Relaxed structures: P4/mcc TaTe4(100) on Pnma SrZnO2(101)

2 cells of TaTe4(100) on 2 of SrZnO2(101), with [001] along [010]; the film is strained by −2.9% and −3.0% in the plane and +0.8% along its normal. The learned potential PET-MAD placed the film on the substrate, for up to three pairs of terminations. DFT then relaxed up to 6 Å on each side of the interface, with the rest of the substrate held and the rest of the film rigid, and the same atoms of each slab alone.

The interface (64 O, 32 Sr, 8 Ta, 32 Te and 32 Zn atoms), relaxed in r2SCAN+rVV10:
168
Lattice="6.6658 0 0 0 12.7135 0 0 0 46.08" pbc="T T F"
Zn 2.499 7.335 6.934
Zn 5.832 7.335 6.934
O 0.833 8.261 7.316
O 4.165 8.261 7.316
Sr 2.501 0.733 7.47
Sr 5.834 0.733 7.47
O 2.498 5.578 7.496
O 5.83 5.578 7.496
O 0.834 2.609 7.812
O 4.167 2.609 7.812
O 0.833 11.755 7.836
O 4.166 11.755 7.836
Zn 2.501 3.741 7.906
Zn 5.833 3.741 7.906
Sr 2.499 9.907 8.465
Sr 5.832 9.907 8.465
Sr 0.833 6.048 9.28
Sr 4.165 6.048 9.28
Zn 0.834 12.215 9.794
Zn 4.167 12.215 9.794
O 2.5 0.562 9.99
O 5.833 0.562 9.99
O 2.498 4.25 9.967
O 5.83 4.25 9.967
O 2.5 7.744 10.318
O 5.833 7.744 10.318
O 0.832 10.414 10.453
O 4.165 10.414 10.453
Sr 0.833 2.432 10.554
Sr 4.165 2.432 10.554
Zn 0.834 8.497 11.041
Zn 4.167 8.497 11.041
Zn 2.5 4.743 11.838
Zn 5.833 4.743 11.838
O 2.5 2.812 12.447
O 5.833 2.812 12.447
Sr 2.5 10.814 12.365
Sr 5.833 10.814 12.365
O 0.833 5.503 12.587
O 4.166 5.503 12.587
O 0.833 8.905 12.962
O 4.166 8.905 12.962
O 0.833 12.672 13.002
O 4.166 12.672 13.002
Zn 2.5 1.01 13.181
Zn 5.833 1.01 13.181
Sr 2.5 7.107 13.72
Sr 5.833 7.107 13.72
Sr 0.833 3.444 14.345
Sr 4.166 3.444 14.345
Zn 0.833 9.541 14.884
Zn 4.166 9.541 14.884
O 2.5 1.647 15.103
O 5.833 1.647 15.103
O 2.5 10.593 15.063
O 5.833 10.593 15.063
O 2.5 5.049 15.479
O 5.833 5.049 15.479
O 0.833 7.739 15.619
O 4.166 7.739 15.619
Sr 0.833 12.451 15.701
Sr 4.166 12.451 15.701
Zn 0.833 5.808 16.227
Zn 4.166 5.808 16.227
Zn 2.5 2.105 16.994
Zn 5.833 2.105 16.994
Sr 2.5 8.176 17.52
Sr 5.833 8.176 17.52
O 2.5 0.174 17.602
O 5.833 0.174 17.602
O 0.833 2.865 17.742
O 4.166 2.865 17.742
O 0.833 6.267 18.118
O 4.166 6.267 18.118
O 0.833 10.034 18.158
O 4.166 10.034 18.158
Zn 2.5 11.086 18.336
Zn 5.833 11.086 18.336
Sr 2.5 4.469 18.876
Sr 5.833 4.469 18.876
Sr 0.833 0.806 19.5
Sr 4.166 0.806 19.5
Zn 0.833 6.903 20.04
Zn 4.166 6.903 20.04
O 2.5 7.955 20.218
O 5.833 7.955 20.218
O 2.5 11.722 20.258
O 5.833 11.722 20.258
O 2.5 2.411 20.634
O 5.833 2.411 20.634
O 0.833 5.101 20.774
O 4.166 5.101 20.774
Sr 0.833 9.813 20.856
Sr 4.166 9.813 20.856
Zn 0.833 3.182 21.371
Zn 4.166 3.182 21.373
Zn 2.498 12.155 22.159
Zn 5.834 12.155 22.159
Sr 2.502 5.518 22.66
Sr 5.83 5.518 22.66
O 2.499 10.239 22.765
O 5.833 10.239 22.765
O 0.833 0.189 22.897
O 4.166 0.186 22.898
O 0.833 7.373 23.237
O 4.166 7.383 23.235
O 0.833 3.655 23.26
O 4.166 3.661 23.257
Zn 2.495 8.433 23.436
Zn 5.837 8.433 23.436
Sr 2.504 1.85 23.947
Sr 5.828 1.85 23.947
Sr 0.833 10.782 24.707
Sr 4.166 10.788 24.697
Zn 0.833 4.232 25.226
Zn 4.166 4.224 25.259
O 2.497 5.36 25.336
O 5.835 5.36 25.336
O 2.493 8.936 25.376
O 5.838 8.936 25.376
O 4.167 2.381 25.737
O 0.834 2.372 25.76
Sr 0.833 7.225 25.801
Sr 4.166 7.265 25.793
O 2.497 12.472 25.825
O 5.834 12.472 25.825
Zn 0.832 0.598 26.383
Zn 4.166 0.652 26.391
Te 0.824 3.562 28.278
Te 0.826 9.887 28.265
Te 4.159 11.122 28.271
Te 4.157 4.824 28.351
Te 0.826 12.639 29.426
Te 4.157 2.078 29.464
Te 0.824 6.246 29.493
Te 4.158 8.409 29.511
Ta 2.483 10.54 30.524
Ta 5.834 10.54 30.524
Ta 2.49 4.171 30.569
Ta 5.823 4.171 30.57
Te 0.824 2.036 31.467
Te 4.157 6.289 31.534
Te 0.826 8.442 31.504
Te 4.159 12.657 31.462
Te 4.157 3.205 32.742
Te 0.825 5.13 32.736
Te 4.159 9.601 32.708
Te 0.826 11.505 32.708
Te 0.827 3.157 34.934
Te 4.159 5.205 34.934
Te 0.827 9.514 34.934
Te 4.159 11.562 34.934
Te 4.163 2.052 36.156
Te 0.83 6.319 36.153
Te 4.163 8.408 36.156
Te 0.83 12.675 36.153
Ta 2.499 4.188 37.072
Ta 5.831 4.188 37.072
Ta 2.499 10.544 37.072
Ta 5.831 10.545 37.072
Te 0.828 2.111 38.19
Te 4.161 6.271 38.192
Te 0.828 8.467 38.19
Te 4.161 12.628 38.192
Te 4.164 3.534 39.303
Te 0.83 4.835 39.308
Te 4.164 9.891 39.303
Te 0.83 11.191 39.308

The strained slab of P4/mcc TaTe4(100) alone (8 Ta and 32 Te atoms), relaxed in r2SCAN+rVV10:
40
Lattice="6.6658 0 0 0 12.7135 0 0 0 24" pbc="T T F"
Te 0.821 3.565 6.444
Te 4.154 4.847 6.445
Te 0.821 9.922 6.444
Te 4.154 11.203 6.445
Te 4.154 2.124 7.601
Te 0.821 6.288 7.602
Te 4.154 8.481 7.601
Te 0.821 12.645 7.602
Ta 2.487 4.206 8.692
Ta 5.821 4.205 8.692
Ta 2.487 10.562 8.692
Ta 5.821 10.562 8.692
Te 0.821 2.076 9.631
Te 4.154 6.335 9.631
Te 0.821 8.433 9.631
Te 4.154 12.691 9.631
Te 4.152 3.243 10.86
Te 0.82 5.166 10.861
Te 4.152 9.6 10.86
Te 0.82 11.523 10.861
Te 0.803 3.181 13.047
Te 4.135 5.229 13.048
Te 0.803 9.538 13.047
Te 4.135 11.586 13.048
Te 4.139 2.076 14.27
Te 0.806 6.343 14.266
Te 4.139 8.432 14.27
Te 0.806 12.699 14.266
Ta 2.475 4.212 15.185
Ta 5.807 4.212 15.185
Ta 2.475 10.569 15.185
Ta 5.807 10.569 15.185
Te 0.804 2.135 16.303
Te 4.137 6.295 16.305
Te 0.804 8.491 16.303
Te 4.137 12.652 16.305
Te 4.14 3.558 17.416
Te 0.806 4.859 17.421
Te 4.14 9.915 17.416
Te 0.806 11.215 17.421

The interface (64 O, 32 Sr, 8 Ta, 32 Te and 32 Zn atoms), relaxed in r2SCAN+rVV10:
168
Lattice="6.6658 0 0 0 12.7135 0 0 0 46.08" pbc="T T F"
Sr 0.834 8.679 6.96
Sr 4.166 8.679 6.96
Zn 0.835 2.182 7.109
Zn 4.168 2.182 7.109
O 2.501 3.225 7.133
O 5.834 3.225 7.133
O 2.498 6.949 7.169
O 5.832 6.949 7.169
Sr 0.833 5.063 7.71
Sr 4.166 5.063 7.71
O 2.498 10.3 7.693
O 5.831 10.3 7.693
O 0.831 0.495 7.816
O 4.163 0.495 7.816
Zn 0.832 11.342 8.11
Zn 4.165 11.342 8.11
Zn 2.499 7.295 9.112
Zn 5.832 7.295 9.112
Sr 2.498 0.746 9.603
Sr 5.831 0.746 9.603
O 2.497 5.438 9.656
O 5.83 5.438 9.656
O 0.833 8.13 9.695
O 4.166 8.13 9.695
O 0.832 11.559 10.146
O 4.165 11.559 10.146
O 0.834 2.646 10.231
O 4.167 2.646 10.231
Zn 2.501 3.643 10.367
Zn 5.834 3.643 10.367
Sr 2.499 9.82 10.818
Sr 5.832 9.82 10.818
Sr 0.833 6.057 11.572
Sr 4.166 6.057 11.572
Zn 0.833 12.179 12.07
Zn 4.166 12.179 12.07
O 2.5 0.517 12.248
O 5.833 0.517 12.248
O 2.5 4.284 12.288
O 5.833 4.284 12.288
O 2.5 7.686 12.664
O 5.833 7.686 12.664
O 0.833 10.377 12.804
O 4.166 10.377 12.804
Sr 0.833 2.375 12.886
Sr 4.166 2.375 12.886
Zn 0.833 8.446 13.413
Zn 4.166 8.446 13.413
Zn 2.5 4.743 14.179
Zn 5.833 4.743 14.179
Sr 2.5 10.814 14.706
Sr 5.833 10.814 14.706
O 2.5 2.812 14.788
O 5.833 2.812 14.788
O 0.833 5.503 14.928
O 4.166 5.503 14.928
O 0.833 8.905 15.303
O 4.166 8.905 15.303
O 0.833 12.672 15.343
O 4.166 12.672 15.343
Zn 2.5 1.01 15.522
Zn 5.833 1.01 15.522
Sr 2.5 7.107 16.061
Sr 5.833 7.107 16.061
Sr 0.833 3.444 16.686
Sr 4.166 3.444 16.686
Zn 0.833 9.541 17.226
Zn 4.166 9.541 17.226
O 2.5 1.647 17.444
O 5.833 1.647 17.444
O 2.5 10.593 17.404
O 5.833 10.593 17.404
O 2.5 5.049 17.82
O 5.833 5.049 17.82
O 0.833 7.739 17.96
O 4.166 7.739 17.96
Sr 0.833 12.451 18.042
Sr 4.166 12.451 18.042
Zn 0.833 5.808 18.568
Zn 4.166 5.808 18.568
Zn 2.5 2.105 19.335
Zn 5.833 2.105 19.335
O 2.5 0.174 19.943
O 5.833 0.174 19.943
Sr 2.5 8.176 19.861
Sr 5.833 8.176 19.861
O 0.833 2.865 20.083
O 4.166 2.865 20.083
O 0.833 6.267 20.459
O 4.166 6.267 20.459
O 0.833 10.034 20.499
O 4.166 10.034 20.499
Zn 2.5 11.086 20.677
Zn 5.833 11.086 20.677
Sr 2.499 4.479 21.166
Sr 5.832 4.48 21.161
Sr 0.834 0.751 21.925
Sr 4.164 0.751 21.923
Zn 0.829 6.92 22.352
Zn 4.169 6.92 22.352
O 2.499 7.921 22.532
O 5.832 7.93 22.527
O 2.499 11.7 22.61
O 5.831 11.698 22.61
O 2.498 2.446 23.004
O 5.831 2.436 22.968
O 0.827 5.133 23.083
O 4.17 5.133 23.083
Sr 0.834 9.806 23.159
Sr 4.163 9.806 23.158
Zn 0.816 3.248 23.621
Zn 4.179 3.248 23.621
Zn 2.498 11.979 24.634
Zn 5.83 11.979 24.623
Sr 2.498 5.521 24.945
O 0.828 0.302 25.034
O 4.166 0.302 25.036
Sr 5.831 5.53 24.988
O 2.499 10.097 24.967
O 5.832 10.094 24.968
O 0.816 3.636 25.538
O 4.176 3.636 25.538
O 0.831 7.385 25.663
O 4.161 7.384 25.663
Zn 2.496 8.42 25.717
Zn 5.828 8.41 25.718
Sr 2.497 1.949 25.847
Sr 5.83 1.895 25.904
Te 5.774 10.923 28.136
Te 2.442 12.087 28.171
Te 5.781 4.524 28.292
Te 2.447 5.873 28.317
Te 5.775 0.905 29.404
Te 2.446 3.11 29.42
Te 5.78 7.276 29.418
Te 2.443 9.39 29.392
Ta 0.777 11.513 30.442
Ta 4.107 11.512 30.444
Ta 0.775 5.186 30.522
Ta 4.122 5.185 30.522
Te 2.442 0.912 31.392
Te 5.776 9.411 31.401
Te 5.78 3.043 31.455
Te 2.448 7.318 31.468
Te 2.442 10.578 32.636
Te 5.776 12.468 32.633
Te 2.447 4.21 32.685
Te 5.78 6.143 32.691
Te 5.783 4.148 34.865
Te 2.45 6.196 34.865
Te 5.783 10.505 34.865
Te 2.45 12.553 34.865
Te 5.786 0.953 36.084
Te 2.453 3.043 36.087
Te 5.786 7.31 36.084
Te 2.453 9.399 36.087
Ta 0.789 5.179 37.003
Ta 4.121 5.179 37.003
Ta 0.789 11.536 37.003
Ta 4.121 11.536 37.003
Te 2.452 0.905 38.123
Te 5.785 3.102 38.121
Te 2.452 7.262 38.123
Te 5.785 9.459 38.121
Te 2.454 4.526 39.233
Te 5.786 5.826 39.239
Te 2.454 10.882 39.233
Te 5.786 12.183 39.239
